Relaxed surfaces of FeCo2Si6 (I4/mmm)

Miller indices refer to the conventional cell with roughly a = 3.8 Å, c = 16.0 Å. A slab's termination, or an adsorbate's site, needn't be the most stable one. Unless it was free, the lattice is the bulk crystal's, which may come from another functional.

A (103) slab (8 Co, 4 Fe and 24 Si atoms), relaxed in r2SCAN:
36
Lattice="3.7709 0 0 1.8854 9.8281 0 0 0 24.9083" pbc="T T F"
Si 3.771 2.307 7.22
Si 3.772 8.686 7.156
Si 1.886 5.471 7.266
Fe 3.771 0.055 7.762
Co 1.886 3.317 7.923
Co 3.771 6.559 7.873
Si 1.886 7.665 8.63
Si 1.886 1.145 8.651
Si 3.771 4.406 8.657
Si 3.772 0.038 10.145
Si 1.886 3.322 10.198
Si 3.772 6.576 10.173
Co 1.886 1.134 10.931
Fe 1.886 7.691 10.913
Co 3.771 4.393 10.954
Si 3.771 8.772 11.645
Si 3.771 2.214 11.672
Si 1.885 5.514 11.674
Si 1.885 1.137 13.237
Si 1.886 7.664 13.235
Si 3.771 4.406 13.263
Co 3.771 2.217 13.978
Fe 1.885 5.488 13.996
Co 3.771 8.786 13.954
Si 3.77 0.028 14.709
Si 3.77 6.602 14.734
Si 1.885 3.312 14.763
Si 3.77 2.205 16.258
Si 1.885 5.512 16.277
Si 3.771 8.772 16.251
Co 3.771 0.033 16.985
Co 3.77 6.619 17.035
Fe 1.885 3.296 17.147
Si 1.884 7.706 17.641
Si 1.885 1.043 17.687
Si 3.77 4.493 17.752

A (102) slab (24 Co, 12 Fe and 72 Si atoms), relaxed in r2SCAN:
108
Lattice="7.5115 0 0 3.7901 17.7629 0 0 0 24.9379" pbc="T T F"
Si 3.766 2.096 7.244
Si 7.522 2.096 7.244
Co 1.889 3.338 7.728
Co 5.645 3.338 7.728
Si 5.678 16.559 7.753
Si 9.434 16.559 7.753
Fe 0.011 0.028 8.207
Fe 3.767 0.028 8.207
Si 3.768 4.485 8.315
Si 7.524 4.485 8.315
Si 3.795 13.346 8.307
Si 7.55 13.346 8.307
Co 5.673 14.524 8.739
Co 9.429 14.524 8.739
Si 1.889 1.301 8.764
Si 5.645 1.301 8.764
Si 5.665 10.232 8.824
Si 9.42 10.232 8.824
Si 3.777 6.773 9.249
Si 7.533 6.773 9.249
Co 3.788 11.352 9.341
Co 7.543 11.352 9.341
Si 3.796 15.738 9.332
Si 7.552 15.738 9.332
Fe 1.9 8.066 9.744
Fe 5.656 8.066 9.744
Si 5.666 12.544 9.937
Si 9.422 12.544 9.937
Si 1.889 3.665 9.96
Si 5.645 3.665 9.96
Si 3.763 0.404 10.497
Si 7.519 0.404 10.497
Si 3.779 9.361 10.454
Si 7.535 9.361 10.454
Co 3.768 4.842 10.588
Co 7.523 4.842 10.588
Co 1.886 1.634 11.04
Co 5.641 1.634 11.04
Si 1.891 6.071 11.013
Si 5.647 6.071 11.013
Si 5.674 14.891 10.991
Si 9.43 14.891 10.991
Si 3.765 2.821 11.623
Si 7.52 2.821 11.623
Si 3.785 11.73 11.593
Si 7.541 11.73 11.593
Fe 3.797 16.089 11.644
Fe 7.553 16.089 11.644
Si 1.899 8.532 12.091
Si 5.655 8.532 12.091
Si 5.675 17.377 12.108
Si 9.431 17.377 12.108
Co 5.664 12.926 12.221
Co 9.419 12.926 12.221
Co 3.777 9.715 12.717
Co 7.533 9.715 12.717
Si 3.766 5.265 12.83
Si 7.522 5.265 12.83
Si 3.786 14.11 12.847
Si 7.542 14.11 12.847
Si 1.886 2.058 13.315
Si 5.642 2.058 13.315
Fe 1.888 6.553 13.294
Fe 5.644 6.553 13.294
Si 5.656 10.912 13.345
Si 9.412 10.912 13.345
Co 3.765 3.245 13.898
Co 7.521 3.245 13.898
Si 3.767 7.75 13.947
Si 7.523 7.75 13.947
Si 3.794 16.571 13.925
Si 7.55 16.571 13.925
Co 1.883 0.037 14.35
Co 5.639 0.037 14.35
Si 1.888 4.475 14.441
Si 5.644 4.475 14.441
Si 5.662 13.281 14.484
Si 9.418 13.281 14.484
Si 3.761 1.214 14.978
Si 7.517 1.214 14.978
Si 3.774 10.098 15.001
Si 7.53 10.098 15.001
Fe 3.785 14.576 15.194
Fe 7.54 14.576 15.194
Si 1.889 6.904 15.606
Si 5.645 6.904 15.606
Co 5.653 11.289 15.597
Co 9.409 11.289 15.597
Si 5.664 15.869 15.689
Si 9.419 15.869 15.689
Si 3.776 12.41 16.113
Si 7.532 12.41 16.113
Si 3.762 3.578 16.174
Si 7.518 3.578 16.174
Co 3.768 8.118 16.199
Co 7.523 8.118 16.199
Si 1.883 0.394 16.623
Si 5.639 0.394 16.623
Si 5.646 9.296 16.631
Si 9.402 9.296 16.631
Fe 1.884 4.851 16.731
Fe 5.64 4.851 16.731
Co 3.762 1.541 17.21
Co 7.517 1.541 17.21
Si 3.763 6.083 17.185
Si 7.519 6.083 17.185
Si 1.885 2.782 17.694
Si 5.64 2.782 17.694

A (101) slab (8 Co, 4 Fe and 24 Si atoms, net moment 0.6 μB), relaxed in r2SCAN with the first 14 atoms held:
36
Lattice="3.7709 0 0 1.8854 8.2537 0 0 0 28.1748" pbc="T T F"
Si 1.885 1.22 11.352
Si 3.771 6.876 11.954
Co 1.885 5.591 12.256
Si 3.771 4.296 12.562
Si 3.771 1.631 13.179
Co 1.885 0.336 13.484
Si 1.885 7.305 13.787
Si 1.885 4.707 14.388
Fe 3.771 3.387 14.7
Si 1.885 2.067 15.011
Si 3.771 7.723 15.613
Co 1.885 6.438 15.915
Si 3.771 5.142 16.221
Si 3.771 2.478 16.838
Si 1.886 3.046 7.154
Fe 3.771 1.62 7.271
Si 1.886 0.27 7.707
Si 3.771 6.004 8.346
Co 1.886 4.757 8.583
Si 3.771 3.404 8.872
Si 3.771 0.792 9.489
Co 3.771 7.759 9.85
Si 1.886 6.455 10.133
Si 1.885 3.868 10.701
Fe 3.771 2.537 11.031
Co 1.886 1.188 17.159
Si 1.886 8.146 17.473
Si 1.885 5.555 18.029
Fe 3.77 4.234 18.381
Si 1.886 2.9 18.708
Si 1.885 0.331 19.301
Co 1.885 7.254 19.584
Si 3.771 6.04 19.823
Si 3.771 3.273 20.431
Co 1.886 2.039 20.827
Si 3.771 0.722 20.99

A (105) slab (12 Co, 6 Fe and 36 Si atoms, net moment 1.9 μB), relaxed in r2SCAN with the first 25 atoms held:
54
Lattice="3.7709 0 0 1.8854 12.349 0 0 0 29.235" pbc="T T F"
Co 3.771 1.575 11.377
Si 3.771 3.875 11.582
Si 3.771 8.482 11.961
Co 3.771 10.782 12.166
Si 1.885 0.72 12.383
Si 1.885 5.288 12.809
Fe 1.885 7.604 12.994
Si 1.885 9.919 13.179
Si 3.771 2.138 13.606
Co 3.771 4.426 13.823
Si 3.771 6.725 14.027
Si 3.771 11.333 14.407
Co 1.885 1.283 14.611
Si 1.885 3.57 14.828
Si 1.885 8.139 15.255
Fe 1.885 10.454 15.44
Si 3.771 0.421 15.625
Si 3.771 4.989 16.051
Co 3.771 7.276 16.268
Si 3.771 9.576 16.473
Si 1.885 1.834 16.852
Co 1.885 4.133 17.057
Si 1.885 6.421 17.274
Si 1.885 10.989 17.701
Fe 3.771 0.955 17.885
Si 3.772 2.292 7.04
Fe 1.886 1.942 7.979
Si 3.771 11.973 8.043
Si 1.887 4.035 8.515
Si 1.887 8.817 8.838
Co 1.886 11.071 8.943
Si 3.771 0.999 9.161
Si 3.772 5.648 9.589
Co 3.772 7.885 9.699
Si 3.771 10.198 9.951
Si 1.886 2.403 10.342
Fe 1.886 4.758 10.546
Si 1.886 7.071 10.775
Si 1.886 11.623 11.149
Si 3.77 3.268 18.113
Si 3.771 7.83 18.486
Co 3.771 10.124 18.674
Si 1.885 0.071 18.904
Si 1.885 4.69 19.275
Co 1.885 6.985 19.519
Si 1.885 9.24 19.64
Si 3.771 1.491 20.117
Fe 3.771 3.857 20.44
Si 3.77 6.18 20.431
Si 3.771 10.613 20.918
Co 1.885 0.561 21.137
Si 1.886 2.818 21.313
Co 1.885 9.736 21.786
Si 1.885 11.967 21.91
